Relaxed structures: Fm-3m Ir(100) on Pm-3m ScPd3(100)

2 cells of Ir(100) on 1 of ScPd3(100), with [010] along [010]; the film is strained by +3.5% and +3.5% in the plane and −2.4% along its normal. The learned potential PET-MAD placed the film on the substrate, for up to three pairs of terminations. DFT then relaxed up to 6 Å on each side of the interface, with the rest of the substrate held and the rest of the film rigid, and the same atoms of each slab alone.

The interface (Ir14Pd9Sc3), relaxed in r2SCAN+rVV10:
26
Lattice="3.9657 0 0 0 3.9657 0 0 0 35.84" pbc="T T F"
Pd 1.98 0.001 6.505
Pd 3.964 1.983 6.505
Sc 0 0.001 8.361
Pd 1.982 1.985 8.434
Pd 1.981 0 10.393
Pd 3.965 1.983 10.394
Sc 3.965 0 12.342
Pd 1.982 1.983 12.333
Pd 1.982 0.001 14.309
Pd 3.965 1.984 14.309
Sc 3.965 0.001 16.228
Pd 1.982 1.984 16.304
Ir 1.982 0.001 18.28
Ir 3.965 1.984 18.28
Ir 3.965 0.001 20.108
Ir 1.982 1.984 20.065
Ir 1.982 0.001 21.962
Ir 3.965 1.984 21.962
Ir 3.965 0.001 23.823
Ir 1.982 1.984 23.823
Ir 1.982 0.001 25.706
Ir 3.965 1.984 25.706
Ir 1.983 1.982 27.593
Ir 0 3.965 27.593
Ir 0.003 1.982 29.343
Ir 1.986 3.965 29.343

The strained slab of Fm-3m Ir(100) alone (Ir14), relaxed in r2SCAN+rVV10:
14
Lattice="3.9657 0 0 0 3.9657 0 0 0 25.6" pbc="T T F"
Ir 1.981 0.003 7.306
Ir 3.964 1.985 7.306
Ir 3.964 0.002 9.043
Ir 1.981 1.986 9.043
Ir 1.982 0.003 10.957
Ir 3.964 1.985 10.957
Ir 3.964 0.002 12.799
Ir 1.981 1.985 12.799
Ir 1.981 0.003 14.682
Ir 3.964 1.985 14.682
Ir 3.965 0.001 16.569
Ir 1.982 1.984 16.569
Ir 1.985 0.001 18.319
Ir 0.002 1.984 18.319

The interface (Ir14Pd9Sc3), relaxed in r2SCAN+rVV10:
26
Lattice="3.9657 0 0 0 3.9657 0 0 0 35.84" pbc="T T F"
Sc 0 0 6.514
Pd 1.977 1.98 6.519
Pd 3.964 1.98 8.435
Pd 1.982 3.965 8.435
Pd 1.982 1.984 10.427
Sc 0 3.964 10.45
Pd 1.982 0 12.409
Pd 3.965 1.982 12.409
Sc 3.965 0 14.329
Pd 1.982 1.983 14.396
Pd 1.982 0.001 16.354
Pd 3.965 1.984 16.354
Ir 3.965 0.001 18.279
Ir 1.982 1.984 18.272
Ir 1.982 0.001 20.057
Ir 3.965 1.983 20.057
Ir 3.965 0.001 21.959
Ir 1.982 1.984 21.967
Ir 1.982 0.001 23.811
Ir 3.965 1.984 23.811
Ir 3.965 0.001 25.694
Ir 1.982 1.984 25.694
Ir 0.001 1.982 27.581
Ir 1.984 3.965 27.581
Ir 1.986 1.982 29.331
Ir 0.003 3.965 29.331
